Relaxed surfaces of AlB2 (P6/mmm)

Miller indices refer to the conventional cell with roughly a = 3.0 Å, c = 3.3 Å. A slab's termination, or an adsorbate's site, needn't be the most stable one. Unless it was free, the lattice is the bulk crystal's, which may come from another functional.

A (0001) slab (10 Al and 20 B atoms), relaxed in r2SCAN+rVV10:
30
Lattice="2.9922 0 0 0 5.1827 0 0 0 30.242" pbc="T T F"
Al 0 0 7.062
B 0 1.723 8.624
B 0 3.46 8.624
B 1.496 0.869 8.683
B 1.496 4.314 8.683
Al 1.496 2.591 10.122
Al 0 0 10.212
B 1.496 0.865 11.881
B 0 1.729 11.868
B 0 3.454 11.868
B 1.496 4.317 11.881
Al 0 0 13.488
Al 1.496 2.591 13.473
B 1.496 0.863 15.127
B 0 1.728 15.115
B 0 3.454 15.115
B 1.496 4.32 15.127
Al 0 0 16.769
Al 1.496 2.591 16.754
B 1.496 0.862 18.374
B 0 1.726 18.361
B 0 3.457 18.361
B 1.496 4.32 18.374
Al 1.496 2.591 20.03
Al 0 0 20.12
B 1.496 0.868 21.618
B 0 1.722 21.559
B 0 3.46 21.559
B 1.496 4.314 21.618
Al 1.496 2.591 23.18

A (11-22) slab (10 Al and 20 B atoms), relaxed in r2SCAN+rVV10:
30
Lattice="4.4283 0 0 0 5.1827 0 0 0 23.846" pbc="T T F"
B 1.305 1.772 7.034
B 1.305 3.41 7.034
Al 3.455 2.591 7.113
Al 2.463 0 7.294
B 0.18 0.851 8.008
B 0.18 4.332 8.008
B 3.669 1.725 9.224
Al 1.449 2.591 9.19
B 3.669 3.457 9.224
Al 0.422 0 10.16
B 2.614 0.864 10.281
B 2.614 4.319 10.281
B 1.602 1.731 11.396
Al 3.815 2.591 11.391
B 1.602 3.452 11.396
B 0.562 0.86 12.45
B 0.562 4.322 12.45
Al 2.778 0 12.455
B 3.979 1.728 13.565
B 3.979 3.455 13.565
Al 1.743 2.591 13.686
B 2.924 0.866 14.622
B 2.924 4.317 14.622
Al 0.716 0 14.656
B 1.985 1.741 15.838
B 1.985 3.442 15.838
Al 4.13 2.591 16.553
Al 3.137 0 16.733
B 0.859 0.819 16.812
B 0.859 4.364 16.812

A (10-11) slab (8 Al and 16 B atoms), relaxed in r2SCAN+rVV10:
24
Lattice="2.9922 0 0 1.4961 4.1679 0 0 0 28.8038" pbc="T T F"
B 1.496 0.904 7.12
Al 2.992 2.575 7.132
B 2.992 0.309 7.675
B 1.496 3.352 9.021
Al 1.496 0.997 9.332
B 2.992 2.812 9.694
B 2.992 1.723 11.042
Al 1.496 3.541 11.332
B 1.496 1.178 11.719
B 1.496 0.087 13.058
Al 2.992 1.905 13.384
B 1.496 3.714 13.73
B 1.496 2.625 15.074
Al 1.496 0.266 15.42
B 2.992 2.084 15.746
B 2.992 0.993 17.085
Al 1.496 2.798 17.472
B 1.496 0.449 17.762
B 2.992 3.527 19.11
Al 2.992 1.174 19.472
B 1.496 2.987 19.783
B 1.496 1.863 21.129
B 2.992 1.267 21.684
Al 2.992 3.764 21.672

A (11-20) slab (20 Al and 40 B atoms), relaxed in r2SCAN+rVV10:
60
Lattice="5.1827 0 0 0 6.5288 0 0 0 28.8812" pbc="T T F"
Al 0 6.482 7.047
B 1.798 5.353 7.14
B 3.385 5.353 7.14
Al 2.591 0.768 7.719
Al 2.591 3.496 8.117
B 0.851 1.761 8.386
B 4.331 1.761 8.386
B 0.846 4.916 8.514
B 4.337 4.916 8.514
Al 0 3.257 9.772
Al 0 0.005 9.866
B 1.724 1.582 9.893
B 3.459 1.582 9.893
B 1.728 4.859 10.004
B 3.455 4.859 10.004
Al 2.591 6.446 11.33
B 0.863 1.526 11.4
B 4.319 1.526 11.4
Al 2.591 3.165 11.357
B 0.864 4.758 11.496
B 4.319 4.758 11.496
B 1.73 1.475 12.895
B 3.453 1.475 12.895
Al 0 3.11 12.923
Al 0 6.369 12.924
B 1.73 4.73 12.992
B 3.452 4.73 12.992
B 0.864 1.459 14.394
B 4.319 1.459 14.394
Al 2.591 3.092 14.445
Al 2.591 6.357 14.436
B 0.864 4.723 14.487
B 4.319 4.723 14.487
B 1.73 1.466 15.889
B 3.452 1.466 15.889
Al 0 3.105 15.957
B 1.73 4.74 15.987
B 3.453 4.74 15.987
Al 0 6.374 15.958
B 0.864 1.493 17.385
B 4.319 1.493 17.385
B 0.863 4.791 17.482
B 4.319 4.791 17.482
Al 2.591 6.429 17.524
Al 2.591 3.182 17.551
B 1.728 1.595 18.877
B 3.455 1.595 18.877
Al 0 3.27 19.016
B 1.724 4.846 18.989
B 3.459 4.846 18.989
Al 0 6.522 19.109
B 0.846 1.652 20.368
B 4.337 1.652 20.368
B 0.851 5.025 20.495
B 4.331 5.025 20.495
Al 2.591 0.231 20.764
Al 2.591 4.032 21.162
B 1.798 2.088 21.742
B 3.385 2.088 21.742
Al 0 3.217 21.834

A (11-23) slab (24 Al and 48 B atoms), relaxed in r2SCAN+rVV10:
72
Lattice="5.1827 0 0 0 11.0999 0 0 0 24.48" pbc="T T F"
B 1.79 1.173 7.12
B 3.393 1.173 7.12
Al 0 6.386 7.413
Al 0 8.976 7.409
Al 0 2.164 7.639
Al 2.591 3.169 7.587
B 1.753 5.275 7.869
B 3.43 5.275 7.869
B 0.856 11.003 7.856
B 4.327 11.003 7.856
Al 2.591 7.374 8.353
B 1.736 9.702 8.675
B 3.447 9.702 8.675
B 0.848 4.091 8.777
B 4.334 4.091 8.777
Al 2.591 0.754 9.178
B 0.859 8.461 9.562
B 4.323 8.461 9.562
B 1.727 2.915 9.736
B 3.456 2.915 9.736
Al 0 10.668 9.981
Al 2.591 5.111 10.054
B 0.864 1.67 10.545
B 4.318 1.67 10.545
B 1.726 7.257 10.483
B 3.457 7.257 10.483
Al 0 3.935 10.872
Al 2.591 9.375 10.89
B 1.729 0.431 11.39
B 3.453 0.431 11.39
B 0.865 6.05 11.365
B 4.317 6.05 11.365
Al 0 8.145 11.731
Al 2.591 2.65 11.829
B 0.861 10.29 12.2
B 4.322 10.29 12.2
B 1.731 4.86 12.28
B 3.452 4.86 12.28
Al 0 1.4 12.651
Al 2.591 7.005 12.749
B 0.862 3.62 13.09
B 4.321 3.62 13.09
B 1.726 9.101 13.115
B 3.457 9.101 13.115
Al 2.591 0.115 13.608
Al 0 5.775 13.59
B 1.727 2.38 13.935
B 3.456 2.38 13.935
B 0.865 7.893 13.997
B 4.317 7.893 13.997
Al 0 10.039 14.426
Al 2.591 4.483 14.499
B 0.864 1.135 14.744
B 4.318 1.135 14.744
B 1.732 6.69 14.918
B 3.451 6.69 14.918
Al 0 3.297 15.302
B 1.743 11.059 15.703
B 3.44 11.059 15.703
B 0.855 5.448 15.805
B 4.327 5.448 15.805
Al 0 7.776 16.127
B 1.736 4.147 16.624
B 3.447 4.147 16.624
B 0.839 9.875 16.611
B 4.344 9.875 16.611
Al 2.591 1.887 16.841
Al 0 0.882 16.893
Al 2.591 6.174 17.071
Al 2.591 8.764 17.067
B 0.802 2.877 17.36
B 4.381 2.877 17.36

A (11-21) slab (20 Al and 40 B atoms), relaxed in r2SCAN+rVV10:
60
Lattice="5.1827 0 0 0 7.1818 0 0 0 27.5208" pbc="T T F"
Al 0 7.038 7.169
Al 2.591 0.783 7.395
B 0.82 1.952 7.661
B 4.363 1.952 7.661
B 1.747 5.776 7.659
B 3.436 5.776 7.659
Al 0 4.134 7.822
B 1.735 2.664 8.957
B 3.448 2.664 8.957
B 0.856 6.257 9.103
B 4.327 6.257 9.103
Al 2.591 4.745 9.444
Al 0 1.192 9.672
B 0.864 3.291 10.348
B 4.319 3.291 10.348
B 1.734 6.897 10.42
B 3.449 6.897 10.42
Al 2.591 1.797 10.932
Al 0 5.376 11.003
B 1.728 3.922 11.717
B 3.455 3.922 11.717
B 0.86 0.336 11.77
B 4.323 0.336 11.77
Al 0 2.458 12.385
Al 2.591 6.047 12.38
B 1.734 0.994 13.096
B 3.448 0.994 13.096
B 0.864 4.58 13.083
B 4.319 4.58 13.083
Al 2.591 3.103 13.735
Al 0 6.721 13.786
B 0.857 1.649 14.425
B 4.326 1.649 14.425
B 1.728 5.244 14.438
B 3.455 5.244 14.438
Al 2.591 0.185 15.136
Al 0 3.778 15.141
B 1.731 2.306 15.751
B 3.452 2.306 15.751
B 0.864 5.902 15.804
B 4.319 5.902 15.804
Al 2.591 4.449 16.518
Al 0 0.846 16.588
B 0.857 2.928 17.101
B 4.326 2.928 17.101
B 1.728 6.533 17.172
B 3.455 6.533 17.172
Al 2.591 1.45 17.848
Al 0 5.079 18.077
B 1.735 3.568 18.418
B 3.448 3.568 18.418
B 0.857 7.16 18.563
B 4.326 7.16 18.563
Al 2.591 5.691 19.698
B 1.772 0.691 19.86
B 3.411 0.691 19.86
B 0.844 4.049 19.861
B 4.338 4.049 19.861
Al 0 1.86 20.125
Al 2.591 2.786 20.352

A (21-33) slab (14 Al and 28 B atoms), relaxed in r2SCAN+rVV10:
42
Lattice="4.4283 0 0 -1.0109 7.8519 0 0 0 23.6263" pbc="T T F"
Al 2.465 5.506 7.247
B 0.392 6.305 7.157
B 0.294 4.657 7.304
Al 2.44 0.302 7.718
Al 1.426 2.896 7.722
B 0.243 1.126 7.779
B -0.724 7.333 7.984
B 3.579 3.866 8.367
B 3.578 2.169 8.596
B 2.673 6.616 9.225
Al 0.432 5.72 9.336
B 2.645 4.896 9.444
B 2.607 1.478 9.885
Al 0.416 0.663 9.972
B 1.624 7.624 10.142
Al 3.806 3.326 10.648
B 1.595 4.191 10.622
B 1.58 2.488 10.838
B 0.59 6.921 11.341
Al 2.805 6.044 11.475
B 0.594 5.21 11.594
B 0.559 1.78 12.032
Al 2.777 0.946 12.151
B 0.563 0.07 12.286
B -0.427 4.502 12.788
B 3.986 2.8 13.004
Al 1.776 3.665 12.979
B 2.947 7.219 13.484
B 2.975 5.513 13.741
Al 0.738 6.327 13.654
B 2.937 2.095 14.182
Al 0.722 1.27 14.29
B 2.909 0.375 14.401
B 2.004 4.821 15.031
B 2.003 3.124 15.259
B 0.867 7.509 15.642
B 0.911 5.864 15.847
Al -0.272 4.094 15.904
Al 3.142 6.688 15.909
B 0.859 2.333 16.322
Al 3.117 1.484 16.379
B 0.761 0.685 16.47

A (11-23) slab (12 Al and 24 B atoms), relaxed in r2SCAN+rVV10 with the first 15 atoms held:
36
Lattice="5.1827 0 0 2.5914 5.5499 0 0 0 24.04" pbc="T T F"
B 4.319 4.09 10.04
B 6.046 4.09 10.04
Al 2.591 0.71 10.48
B 1.728 2.88 10.92
B 3.455 2.88 10.92
Al 2.591 5.05 11.36
B 0.864 1.67 11.8
B 4.319 1.67 11.8
Al 5.183 3.84 12.24
B 1.728 0.46 12.68
B 3.455 0.46 12.68
Al 2.591 2.63 13.12
B 3.455 4.8 13.56
B 6.91 4.8 13.56
Al 5.183 1.42 14
Al 5.183 0.299 7.004
Al 2.591 3.3 6.969
B 4.334 2.254 7.466
B 6.031 2.254 7.466
Al 5.183 4.312 7.939
B 1.74 1.003 8.31
B 3.442 1.003 8.31
B 3.45 5.316 9.179
B 6.916 5.316 9.179
Al 5.183 1.96 9.582
B 4.323 3.549 14.356
B 6.043 3.549 14.356
Al 2.591 0.236 14.886
B 1.74 2.383 15.332
B 3.443 2.383 15.332
B 0.841 1.152 16.213
B 4.341 1.152 16.213
Al 2.591 4.408 16.343
Al 5.183 3.354 16.514
B 4.381 5.391 16.911
B 5.984 5.391 16.911
